Relaxed structures: amorphous SiO2/HfO2 with an oxide layer of 50% Ti and 50% W

Each slab has the added oxide between SiO2 below and HfO2 above. Learned potentials melted, quenched and relaxed it. DFT then relaxed only its middle, for up to 12 steps.

A slab (Hf24O116Si24Ti4W4), relaxed in r2SCAN:
172
Lattice="10.5 0 0 0 10.5 0 0 0 30" pbc="T T F"
O 3.78 10.468 5.249
O 1.109 0.936 5.327
O 9.047 0.356 5.538
O 6.567 9.819 5.507
O 8.426 7.992 5.666
Si 2.573 0.771 6.008
Si 8.095 9.594 6.04
Si 10.237 1.318 6.162
O 10.096 2.97 6.173
O 6.473 6.124 6.164
Si 5.128 10.182 6.173
O 3.135 2.263 6.347
O 8.878 5.301 6.411
Si 7.968 6.648 6.521
O 5.051 3.951 6.692
O 5.435 1.147 6.854
Si 4.541 2.48 7.143
Si 9.962 4.317 7.135
O 4.681 8.892 7.058
Si 5.628 5.337 7.315
O 0.673 5.413 7.414
O 2.347 10.496 7.444
O 10.433 0.871 7.717
O 8.275 9.634 7.652
O 2.32 7.533 7.833
O 4.578 6.407 7.923
O 7.896 7.128 8.091
Si 3.906 7.888 8.072
Si 0.96 6.769 8.308
O 10.276 7.886 8.296
Si 1.273 0.52 8.548
O 6.603 4.826 8.514
O 9.624 3.639 8.582
Si 8.754 8.41 8.604
O 4.354 2.448 8.749
O 1.894 1.843 9.345
O 4.244 8.263 9.604
O 0.989 9.887 9.638
O 0.757 5.85 9.713
Si 10.018 4.745 9.846
Si 3.268 2.533 9.935
O 8.725 5.719 9.948
Si 7.186 5.212 9.951
O 8.322 8.695 10.15
O 6.252 6.419 10.4
O 3.091 4.076 10.482
Si 5.068 7.438 10.75
O 7.255 3.95 10.988
O 3.843 1.698 11.205
O 9.96 3.845 11.194
Si 0.77 9.891 11.242
O 3.99 6.496 11.495
O 5.885 8.584 11.534
O 10.068 0.412 11.563
Si 7.517 8.707 11.599
Si 3.17 5.121 11.741
O 0.616 8.368 11.734
Si 8.528 3.727 12.011
O 2.077 10.458 11.959
O 1.739 5.653 12.243
O 7.679 10.192 12.219
Si 3.071 1.087 12.482
Si 8.886 0.675 12.632
O 8.458 2.237 12.635
O 8.047 7.53 12.581
Ti 1.257 7.241 13.022
O 3.793 4.348 13.063
O 8.461 4.912 13.109
O 2.235 2.275 13.241
O 3.963 0.321 13.59
Si 8.645 6.443 13.642
O 10.242 6.762 13.765
O 2.443 8.242 14.041
O 9.375 0.203 14.102
W 2.789 3.612 14.474
Ti 3.129 9.736 14.802
O 2.036 5.122 15.005
O 8.135 6.572 15.148
O 1.759 0.243 15.417
O 1.193 2.899 15.541
O 5.403 6.37 15.463
O 4.007 3.079 15.606
Ti 9.04 10.447 15.855
O 6.643 3.241 15.979
O 7.166 0.237 16.12
O 4.482 9.752 16.071
Si 1.184 1.461 16.359
O 0.446 6.562 16.541
O 9.245 8.841 16.464
Ti 0.693 4.788 16.61
O 10.121 1.146 16.715
Hf 9.034 6.858 16.903
O 9.399 4.67 17.143
W 5.347 6.635 17.139
W 5.522 3.133 17.235
O 6.348 8.337 17.243
W 5.892 10.093 17.23
O 3.808 7.55 17.319
O 4.97 1.375 17.418
O 4.668 4.789 17.481
O 2.143 1.622 17.613
O 1.766 4.34 17.933
O 7.13 6.013 17.904
O 6.765 3.056 18.644
O 6.984 0.019 18.726
O 4.63 9.845 18.932
O 9.538 6.498 19.035
Hf 8.508 4.774 19.105
O 2.073 9.857 19.128
Hf 3.196 1.065 19.175
O 4.151 3.017 19.206
O 9.524 2.963 19.209
O 1.992 6.603 19.213
O 9.728 10.227 19.154
Hf 3.153 4.921 19.334
O 4.661 6.505 19.299
Hf 8.548 1.208 19.482
Hf 3.174 8.204 19.477
O 1.691 1.494 20.453
O 6.966 4.809 20.509
Hf 5.661 3.033 20.642
Hf 0.402 6.656 20.603
O 6.936 8.292 20.558
Hf 0.533 9.944 20.604
Hf 5.918 9.997 20.64
Hf 0.449 3.058 20.712
O 1.74 4.557 20.699
O 7 1.36 20.836
Hf 5.987 6.595 20.767
O 4.453 1.19 21.002
O 9.662 4.824 21.029
O 1.736 8.26 20.958
O 4.454 4.73 21.134
O 9.786 8.288 21.147
O 4.441 8.354 21.119
O 9.705 1.272 21.173
O 0.338 3.03 22.756
O 5.59 3.031 22.762
O 0.341 6.526 22.755
O 5.59 6.532 22.763
O 0.34 10.028 22.756
O 5.593 10.027 22.761
O 8.313 6.534 22.95
O 3.065 3.033 22.959
O 8.311 3.032 22.95
O 3.063 6.534 22.957
O 3.062 10.035 22.958
O 8.315 10.031 22.951
Hf 4.179 1.283 23.25
Hf 9.428 1.283 23.238
Hf 4.179 4.785 23.247
Hf 9.427 4.782 23.236
Hf 4.177 8.285 23.249
Hf 9.429 8.283 23.237
Hf 1.592 3.032 24.343
Hf 6.845 3.03 24.344
Hf 1.591 6.53 24.343
Hf 6.846 6.532 24.344
Hf 1.59 10.031 24.344
Hf 6.847 10.029 24.344
O 0.299 1.282 24.712
O 5.553 1.281 24.719
O 0.298 4.783 24.711
O 5.551 4.785 24.719
O 0.297 8.282 24.712
O 5.551 8.287 24.719
O 2.738 1.283 24.773
O 7.994 1.281 24.766
O 2.739 4.783 24.771
O 7.992 4.782 24.763
O 2.737 8.283 24.772
O 7.994 8.281 24.767

A slab (Hf24O116Si24Ti4W4), relaxed in r2SCAN:
172
Lattice="10.5 0 0 0 10.5 0 0 0 30" pbc="T T F"
O 0.8 4.905 5.328
O 2.121 7.28 5.312
O 3.674 9.359 5.617
O 4.831 1.484 5.721
O 0.813 2.128 5.673
O 10.127 7.461 5.683
O 3.021 3.514 5.788
Si 0.868 6.426 5.895
O 6.137 9.443 5.952
Si 1.425 3.586 6.076
O 0.05 10.174 6.086
Si 4.831 10.38 6.195
Si 3.241 7.932 6.283
Si 4.372 2.923 6.477
O 5.405 4.219 6.461
O 4.287 6.705 6.468
Si 9.913 8.779 6.636
O 6.742 6.724 6.704
Si 0.687 0.964 6.823
Si 6.857 8.357 6.948
O 8.355 8.876 6.866
Si 5.452 5.758 7.075
O 1.055 6.288 7.514
O 2.126 0.716 7.565
O 1.073 3.748 7.651
O 2.691 8.242 7.801
O 4.603 10.493 7.788
O 10.264 1.556 8.047
O 4.023 2.496 8.02
O 0.096 8.623 8.098
Si 3.498 0.993 8.418
Si 1.317 7.613 8.404
O 6.269 8.581 8.434
O 5.309 5.519 8.681
Si 0.381 2.865 8.806
O 9.62 3.667 9.413
O 3.439 0.649 9.948
Si 6.919 8.781 9.863
Si 5.825 4.872 10.043
O 7.417 4.853 9.988
O 1.423 7.348 10.003
O 8.233 7.838 9.979
O 1.324 2.628 10.129
O 7.331 10.334 10.139
O 5.206 3.397 10.459
Si 8.861 4.461 10.578
O 9.617 5.84 10.943
O 5.91 8.273 11.025
O 1.663 9.622 11.182
Si 2.929 0.081 11.349
Si 8.884 7.223 11.33
O 5.151 5.563 11.398
Si 1.136 8.118 11.422
Si 1.897 2.796 11.633
Si 7.576 0.328 11.662
O 2.942 4.01 11.771
Si 4.56 4.084 11.819
O 10.065 8.219 11.782
O 8.982 1.093 11.87
O 8.769 3.691 11.985
O 4.098 9.827 12.148
O 6.359 1.28 12.171
O 2.517 1.418 12.153
O 7.712 7.02 12.467
Si 6.558 8.194 12.522
O 7.526 9.52 12.631
O 1.802 7.427 12.731
O 0.805 3.106 12.844
Ti 9.264 2.388 13.131
O 5.129 3.519 13.21
O 5.431 8.24 13.677
Ti 5.997 2.025 13.771
W 4.136 9.69 14.05
O 7.816 2.439 14.146
O 1.108 5.4 14.082
O 4.462 0.923 14.232
O 2.437 9.611 14.195
Si 1.122 3.836 14.337
Si 1.477 6.964 14.262
O 9.73 0.599 14.362
O 6.842 0.196 14.96
O 10.218 3.306 15.009
O 2.42 3.361 15.155
O 2.82 7.138 15.192
O 0.294 7.62 15.157
W 8.492 0.166 15.524
O 5.834 2.446 15.715
O 4.332 9.173 15.957
O 8.721 9.027 16.206
O 7.885 3.896 16.717
W 3.354 7.905 16.869
O 8.795 1.231 17.032
Hf 9.903 3.224 17.012
Hf 10.437 8.195 17.017
Hf 2.77 3.379 17.121
O 0.886 4.553 17.144
O 1.141 9.756 17.096
W 6.297 3.217 17.194
O 4.769 4.258 17.235
O 4.516 6.712 17.318
O 1.098 2.055 17.462
O 3.837 1.787 17.627
O 1.7 7.194 17.577
O 6.523 1.811 18.371
O 3.561 8.928 18.439
Ti 0.936 0.475 18.467
O 9.651 6.862 18.634
O 9.482 4.291 18.807
O 2.84 4.81 18.759
O 9.759 9.557 18.785
Hf 4.498 0.487 18.957
O 6.539 4.368 18.954
Hf 0.955 5.534 19.015
O 6.549 6.822 19.033
O 6.364 9.827 18.99
Hf 4.744 5.566 19.161
Hf 8.153 0.447 19.251
O 2.435 0.287 19.435
O 10.065 1.523 19.428
Ti 8.073 5.852 19.472
O 1.241 7.246 20.185
O 4.363 7.236 20.275
O 4.789 1.758 20.38
Hf 6.211 8.357 20.415
Hf 2.753 8.703 20.435
Hf 9.66 3.17 20.531
Hf 9.918 8.327 20.462
O 7.917 1.922 20.596
Hf 6.185 3.055 20.553
O 0.733 4.473 20.74
O 8.202 7.124 20.77
O 8.091 4.525 20.931
O 4.831 4.577 20.891
O 4.561 9.668 20.888
O 8.136 9.677 20.857
O 0.936 9.601 20.995
O 2.799 3.289 22.57
O 6.297 3.291 22.571
O 9.798 3.285 22.573
O 2.799 8.537 22.585
O 6.297 8.539 22.586
O 9.798 8.535 22.584
O 2.799 0.563 22.773
O 6.302 0.563 22.775
O 9.799 0.558 22.778
O 2.798 5.815 22.77
O 6.304 5.815 22.775
O 9.801 5.813 22.771
Hf 1.049 4.701 23.055
Hf 4.55 4.703 23.055
Hf 8.052 4.701 23.059
Hf 1.051 9.949 23.069
Hf 8.048 9.949 23.071
Hf 4.549 9.95 23.069
Hf 2.8 2.04 24.155
Hf 6.3 2.039 24.156
Hf 9.8 2.035 24.157
Hf 2.8 7.282 24.165
Hf 6.301 7.284 24.166
Hf 9.801 7.281 24.165
O 1.052 3.33 24.526
O 4.546 3.331 24.526
O 8.046 3.328 24.528
O 1.05 8.576 24.541
O 4.548 8.577 24.541
O 8.045 8.575 24.542
O 1.05 0.891 24.587
O 4.55 0.892 24.586
O 8.05 0.89 24.591
O 1.049 6.135 24.586
O 4.55 6.136 24.585
O 8.055 6.135 24.589

A slab (Hf24O116Si24Ti4W4), relaxed in r2SCAN:
172
Lattice="10.5 0 0 0 10.5 0 0 0 30" pbc="T T F"
O 8.537 1.519 5.298
O 7.627 9.33 5.334
O 7.318 6.586 5.4
O 9.685 7.836 5.53
O 0.241 3.421 5.641
O 8.149 4.062 5.573
O 1.026 5.926 5.804
O 5.529 4.662 5.945
Si 7.677 0.293 6.029
Si 9.214 2.897 5.957
Si 8.112 7.9 5.965
Si 7.079 5.138 6.135
O 2.837 4.144 6.192
Si 1.261 4.443 6.442
Si 0.442 7.311 6.383
O 6.146 0.677 6.462
O 1.574 8.473 6.649
Si 4.309 4.074 6.871
O 4.557 2.524 7.183
O 8.451 0.153 7.447
O 9.367 2.627 7.555
O 7.882 7.853 7.585
O 7.405 5.312 7.726
Si 5.653 1.527 7.782
O 10.353 6.924 7.834
O 3.285 7.091 7.947
Si 2.449 8.462 8.032
O 0.984 4.418 8.062
Si 8.473 1.536 8.315
O 4.376 4.827 8.305
O 7.002 2.208 8.385
O 3.362 9.729 8.38
Si 7.291 6.694 8.575
O 5.745 7.101 8.723
Si 4.351 6.326 8.881
O 5.299 0.621 9.05
Si 0.116 7.576 9.336
O 1.519 8.367 9.335
Si 0.6 4.631 9.626
O 9.039 0.973 9.742
Si 4.052 10.369 9.675
O 9.671 8.802 9.884
O 0.33 6.178 10.12
O 7.814 6.513 10.074
O 9.79 3.882 10.302
O 3.102 0.967 10.359
O 1.889 4.034 10.409
O 3.809 6.255 10.374
Si 9.726 10.291 10.615
O 4.465 9.268 10.794
O 0.686 0.35 11.061
Si 2.122 0.815 11.632
Si 7.396 6.389 11.663
Si 9.499 4.111 11.909
Si 4.181 6.075 11.928
Si 1.983 3.868 12.021
O 5.836 5.928 11.96
O 8.984 10.051 12.056
O 8.497 5.344 12.216
O 7.699 7.821 12.34
Si 3.978 9.05 12.339
O 2.144 2.267 12.372
O 8.651 2.871 12.538
O 3.264 4.812 12.486
O 0.491 4.284 12.595
O 3.701 7.479 12.614
O 0.04 7.751 12.599
O 2.727 10.094 12.569
W 9.232 8.595 13.24
O 5.188 9.447 13.364
O 7.078 1.146 13.853
Si 8.169 2.341 13.985
O 4.254 1.232 14.546
Ti 5.742 0.138 14.564
O 10.029 9.68 14.552
O 9.528 1.851 14.7
O 8.559 7.482 14.685
O 7.522 3.442 15.03
O 4.66 6.077 15.044
O 1.663 1.713 15.521
Ti 0.02 0.681 15.579
O 1.432 6.628 15.909
O 7.43 9.522 15.915
W 3.133 0.757 15.981
O 2.313 9.739 16.022
Si 7.997 7.987 16.082
O 5.042 10.198 16.306
O 6.622 7.185 16.572
W 5.064 6.216 16.674
Ti 7.355 3.459 16.831
O 6.869 1.583 16.922
O 9.843 0.81 17.184
O 5.851 4.55 17.208
O 8.634 4.642 17.253
O 3.491 5.035 17.341
O 9.042 7.827 17.274
O 3.808 7.44 17.448
Ti 6.612 10.427 17.369
W 1.946 6.248 17.47
O 3.468 1.442 17.619
O 0.842 4.971 18.043
O 1.29 7.539 18.667
O 8.044 9.94 18.777
O 8.148 2.729 18.869
Hf 9.523 4.391 18.983
O 5.566 10.131 18.984
O 0.195 2.682 19.122
O 5.517 6.358 19.102
Hf 9.496 8.246 19.123
Hf 9.445 1.052 19.201
O 5.498 2.697 19.176
Hf 4.414 4.447 19.169
O 0.175 9.891 19.225
O 3.123 9.723 19.348
Hf 4.042 1.113 19.558
O 9.781 6.302 19.624
Hf 3.916 7.878 19.607
O 3.049 3.125 19.73
O 2.988 5.923 19.76
O 7.84 8.017 20.418
O 7.906 4.652 20.464
Hf 6.877 2.79 20.595
Hf 1.16 6.449 20.636
Hf 6.796 9.864 20.578
Hf 1.383 2.685 20.727
Hf 6.769 6.307 20.687
Hf 1.549 9.767 20.702
O 7.951 1.038 20.771
O 2.608 1.023 20.977
O 5.414 1.035 21.142
O 0.094 1.07 21.123
O 0.449 4.527 21.091
O 5.389 4.588 21.071
O 2.567 7.998 21.082
O 5.361 8.132 21.065
O 0.074 8.168 21.146
O 1.301 2.821 22.787
O 6.548 2.826 22.766
O 1.299 6.325 22.79
O 6.546 6.33 22.769
O 1.301 9.828 22.788
O 6.546 9.836 22.765
O 4.019 2.828 22.97
O 9.274 2.823 22.974
O 4.017 6.329 22.966
O 9.274 6.326 22.977
O 4.017 9.829 22.968
O 9.273 9.825 22.972
Hf 5.136 1.079 23.249
Hf 5.135 4.579 23.25
Hf 5.134 8.081 23.248
Hf 10.391 1.074 23.269
Hf 10.388 4.574 23.272
Hf 10.389 8.077 23.271
Hf 2.555 2.825 24.369
Hf 7.796 2.824 24.355
Hf 2.556 6.327 24.369
Hf 7.797 6.327 24.356
Hf 2.556 9.827 24.37
Hf 7.797 9.828 24.354
O 1.26 1.078 24.746
O 6.504 1.083 24.726
O 1.259 4.576 24.746
O 6.503 4.581 24.723
O 1.26 8.078 24.746
O 6.504 8.086 24.719
O 3.705 1.076 24.786
O 8.946 1.073 24.788
O 3.703 4.578 24.784
O 8.943 4.574 24.787
O 3.704 8.077 24.785
O 8.944 8.077 24.789

A slab (Hf24O116Si24Ti4W4), relaxed in r2SCAN:
172
Lattice="10.5 0 0 0 10.5 0 0 0 30" pbc="T T F"
O 0.289 7.352 5.34
O 8.168 8.371 5.339
O 7.539 0.433 5.499
O 8.546 5.795 5.548
O 2.95 8.216 5.545
O 5.524 9.154 5.47
O 7.878 3.098 5.874
Si 9.219 7.242 5.873
Si 7.068 9.426 5.94
O 3.415 0.221 6.201
O 10.325 4.081 6.245
Si 4.06 9.236 6.2
O 9.895 1.526 6.267
Si 1.636 7.568 6.266
Si 8.265 1.59 6.376
O 1.94 2.366 6.394
Si 8.732 4.411 6.367
Si 0.412 2.685 6.81
O 2.099 6.208 7.039
Si 2.875 1.327 7.245
O 9.375 7.399 7.491
O 1.203 8.597 7.456
O 7.112 9.356 7.572
O 4.313 8.902 7.751
O 4.19 2.051 7.89
O 8.316 4.594 7.911
O 7.849 1.303 7.954
O 9.588 9.929 8.204
Si 10.303 8.498 8.254
O 1.874 0.763 8.434
O 0.317 2.795 8.439
O 5.764 4.244 8.44
O 3.12 4.274 8.464
Si 2.657 5.803 8.514
Si 8.041 10.284 8.54
Si 4.426 3.384 8.793
O 3.954 6.67 8.97
Si 7.242 4.466 9.102
Si 4.133 8.247 9.187
Si 0.937 1.631 9.444
O 1.5 5.965 9.636
O 10.433 8.08 9.793
O 2.798 8.757 9.977
O 7.532 3.2 10.078
O 7.429 5.771 10.074
O 5.418 8.587 10.108
O 7.803 10.431 10.112
O 10.276 0.878 10.277
O 4.468 3.246 10.433
O 2.055 1.953 10.591
Si 0.582 6.849 10.627
O 4.376 0.289 11.056
Si 8.972 0.477 11.141
O 9.894 5.933 11.182
Si 8.3 5.906 11.463
Si 5.119 9.383 11.497
Si 2.953 0.983 11.553
Si 2.499 8.729 11.594
Si 7.592 3.062 11.695
O 1.443 7.537 11.836
O 8.55 1.791 11.993
Si 4.63 3.092 12.038
O 2.013 10.233 12.025
O 9.114 9.698 12.123
O 7.864 7.272 12.211
O 6.154 2.675 12.32
O 8.033 4.516 12.289
O 3.96 8.524 12.299
O 6.453 9.505 12.363
O 3.543 2.037 12.633
Si 7.88 8.805 12.742
O 4.312 4.404 12.999
O 8.043 8.953 14.327
O 9.811 6.333 14.431
W 4.134 4.291 14.863
O 5.307 2.964 15.349
O 2.745 5.443 15.293
O 2.788 2.878 15.421
O 9.423 3.82 15.355
O 5.176 5.555 15.526
Ti 8.939 9.797 15.67
O 9.562 1.088 15.817
W 9.431 5.643 15.939
O 10.288 8.829 16.102
O 2.435 8.192 16.203
Ti 3.604 6.879 16.265
O 5.25 7.962 16.383
O 7.997 6.696 16.485
O 1.777 0.504 16.629
O 7.359 2.233 16.598
W 9.068 2.593 16.797
W 2.363 2.127 17.039
O 0.395 5.838 16.95
O 4.421 1.012 17.094
O 7.787 9.543 17.077
Ti 5.471 2.432 17.193
O 0.761 2.879 17.306
Ti 6.694 7.88 17.288
Hf 1.244 9.143 17.482
O 3.992 3.54 17.563
O 8.706 4.313 17.591
O 3.428 6.345 17.957
O 9.108 1.769 18.55
O 6.347 6.612 18.737
O 2.801 1.651 18.849
O 6.215 3.994 18.819
O 6.118 9.203 18.806
O 2.836 9.499 18.78
O 6.208 1.331 18.861
O 1.24 7.663 18.869
O 9.889 9.634 18.858
Hf 0.827 5.645 19.017
O 9.428 6.647 19.132
Hf 7.995 10.367 19.07
Hf 4.465 0.025 19.174
Hf 4.458 5.088 19.167
Hf 8.021 5.196 19.397
O 2.399 4.433 19.561
O 10.084 4.252 19.772
Hf 9.958 8.175 20.407
Hf 9.596 2.482 20.481
Hf 6.207 2.615 20.472
Hf 2.734 2.686 20.544
Hf 6.14 7.838 20.479
Hf 2.567 8.165 20.485
O 7.988 8.935 20.496
O 4.527 3.745 20.717
O 4.424 6.493 20.724
O 4.455 9.088 20.7
O 7.951 1.132 20.847
O 7.878 3.686 20.756
O 4.391 1.245 20.86
O 0.92 1.764 20.896
O 0.999 6.521 20.929
O 7.599 6.372 20.993
O 1.052 9.213 21.041
O 2.662 2.405 22.586
O 6.158 2.402 22.584
O 9.661 2.4 22.584
O 2.654 7.653 22.58
O 6.161 7.651 22.582
O 9.663 7.65 22.582
O 2.659 5.127 22.775
O 6.161 5.125 22.776
O 9.661 5.122 22.771
O 2.661 10.379 22.777
O 6.16 10.375 22.774
O 9.661 10.374 22.773
Hf 0.911 0.995 23.067
Hf 4.411 0.995 23.068
Hf 7.911 0.992 23.067
Hf 0.909 6.244 23.064
Hf 4.41 6.242 23.064
Hf 7.912 6.242 23.064
Hf 2.66 3.659 24.169
Hf 6.16 3.657 24.167
Hf 9.661 3.658 24.166
Hf 2.659 8.907 24.165
Hf 6.16 8.908 24.164
Hf 9.661 8.907 24.165
O 0.911 2.367 24.54
O 4.411 2.368 24.541
O 7.91 2.366 24.536
O 0.91 7.616 24.538
O 4.406 7.617 24.531
O 7.912 7.616 24.534
O 0.908 4.809 24.593
O 4.41 4.809 24.593
O 7.912 4.808 24.594
O 0.909 10.058 24.594
O 4.411 10.057 24.594
O 7.91 10.057 24.593

A slab (Hf24O116Si24Ti4W4), relaxed in r2SCAN:
172
Lattice="10.5 0 0 0 10.5 0 0 0 30" pbc="T T F"
O 8.62 4.161 5.292
O 0.747 5.16 5.45
O 5.714 4.137 5.484
O 2.702 7.331 5.577
O 5.277 7.773 5.763
O 3.892 2.138 5.912
O 7.341 6.293 5.901
Si 7.195 4.681 5.962
Si 10.064 4.243 6.111
O 3.81 9.864 6.089
O 3.202 4.806 6.2
Si 2.022 5.938 6.167
Si 4.367 3.67 6.334
Si 3.845 8.242 6.331
O 0.061 2.708 6.46
O 7.486 8.92 6.55
Si 6.628 7.547 6.617
O 9.301 0.423 6.73
Si 3.911 0.792 6.87
Si 8.727 9.537 7.381
O 7.202 4.192 7.5
O 1.394 6.51 7.549
O 9.757 8.275 7.463
Si 9.943 1.676 7.585
O 9.688 4.899 7.563
O 2.667 0.768 7.88
O 5.21 1.019 7.866
O 4.679 3.568 7.924
O 3.847 7.892 7.935
O 6.277 7.185 8.184
Si 0.535 7.675 8.27
Si 8.517 4.153 8.42
O 8.979 2.593 8.536
O 1.433 8.998 8.513
O 0.371 0.977 8.716
O 8.257 10.079 8.831
Si 1.675 0.043 8.917
Si 5.148 2.332 8.852
Si 4.896 7.31 9.042
O 6.526 2.518 9.677
O 4.372 5.974 9.736
O 0.099 7.017 9.684
O 7.988 4.684 9.848
O 4.005 2.089 9.968
O 5.07 8.457 10.171
O 2.261 0.136 10.412
Si 8.486 10.126 10.449
Si 6.994 3.693 10.708
O 9.062 1.051 10.927
O 9.698 9.136 10.896
O 2.788 4.38 11.025
Si 3.383 1.105 11.086
Si 4.204 5.156 11.123
Si 10.034 7.56 11.092
O 7.079 9.812 11.205
O 0.29 3.116 11.286
O 5.59 4.287 11.262
O 8.579 6.905 11.419
Si 5.534 9.354 11.431
O 4.588 0.161 11.631
Si 9.436 2.343 11.779
O 8.023 3.176 11.864
Si 1.78 3.473 11.945
O 2.605 2.075 12.143
O 0.524 7.172 12.325
O 4.118 6.131 12.427
O 5.373 8.442 12.772
Si 8.137 6.637 12.943
O 6.634 6.119 12.983
O 9.793 1.897 13.33
O 1.461 4.354 13.262
Si 5.253 6.905 13.298
O 9.127 5.552 13.602
O 8.206 8.056 13.781
Hf 0.485 5.958 13.905
O 3.064 0.214 14.091
O 8.592 0.096 14.803
O 5.021 6.811 14.886
W 9.22 2.094 15.085
O 10.276 7.623 15.105
O 10.049 3.738 15.286
O 7.516 2.611 15.432
W 8.804 8.906 15.352
W 3.367 9.857 15.532
O 5.051 9.322 15.631
O 2.31 8.397 15.694
O 1.287 5.701 15.971
O 2.079 2.742 16.107
O 10.04 1.426 16.445
O 7.445 8.448 16.379
Ti 0.926 4.001 16.553
Hf 5.504 7.517 16.676
O 9.991 9.35 16.752
Hf 0.814 7.71 16.908
O 3.147 0.365 17.01
Ti 6.436 2.495 16.992
O 4.658 2.78 17.061
O 6.409 0.8 17.292
O 6.673 6.006 17.408
Ti 2.997 2.11 17.605
O 3.983 6.726 17.695
O 9.676 6.682 17.679
O 10.145 4.082 18.046
O 7.372 3.396 18.386
O 2.13 3.873 18.355
O 5.489 8.88 18.468
O 1.228 8.996 18.507
O 1.298 1.438 18.603
O 8.572 1.015 18.8
O 1.4 6.44 18.765
Hf 6.947 10.275 18.943
Hf 10.37 0.094 18.96
O 4.998 4.449 19.038
Ti 6.688 5.223 18.967
Hf 3.259 5.471 19.005
O 8.51 8.962 19.027
W 10.159 5.604 19.056
O 3.514 1.903 19.535
O 8.437 5.645 19.701
O 6.339 6.756 20.144
O 6.495 1.435 20.219
Hf 8.262 2.521 20.159
Hf 1.48 2.78 20.173
Hf 1.532 8.145 20.304
Hf 4.839 8.233 20.288
Hf 4.984 2.907 20.374
O 3.303 6.892 20.422
Hf 8.213 7.673 20.439
O 10.184 1.835 20.464
O 10.216 7.064 20.483
O 0.171 4.404 20.566
O 0.079 9.648 20.744
O 6.809 3.991 20.799
O 3.19 4.112 20.797
O 6.681 9.277 20.808
O 3.229 9.405 20.761
O 1.513 3 22.404
O 5.011 3.005 22.402
O 8.52 3 22.404
O 1.516 8.249 22.412
O 8.524 8.248 22.413
O 5.015 8.254 22.409
O 1.512 0.277 22.607
O 5.013 0.279 22.601
O 8.516 0.275 22.606
O 1.514 5.528 22.605
O 5.016 5.532 22.597
O 8.517 5.528 22.601
Hf 3.265 4.417 22.885
Hf 6.765 4.418 22.885
Hf 10.265 4.415 22.89
Hf 3.262 9.665 22.894
Hf 6.763 9.666 22.893
Hf 10.265 9.663 22.898
Hf 1.513 1.754 23.992
Hf 5.012 1.755 23.986
Hf 8.514 1.752 23.99
Hf 1.516 7 23.996
Hf 5.017 7.001 23.991
Hf 8.518 6.999 23.995
O 3.264 0.609 24.416
O 6.761 0.608 24.414
O 10.262 0.607 24.42
O 3.262 3.05 24.36
O 6.762 3.049 24.356
O 10.263 3.048 24.365
O 3.269 5.855 24.413
O 6.766 5.855 24.413
O 10.265 5.853 24.417
O 3.264 8.297 24.368
O 6.767 8.297 24.365
O 10.268 8.296 24.375
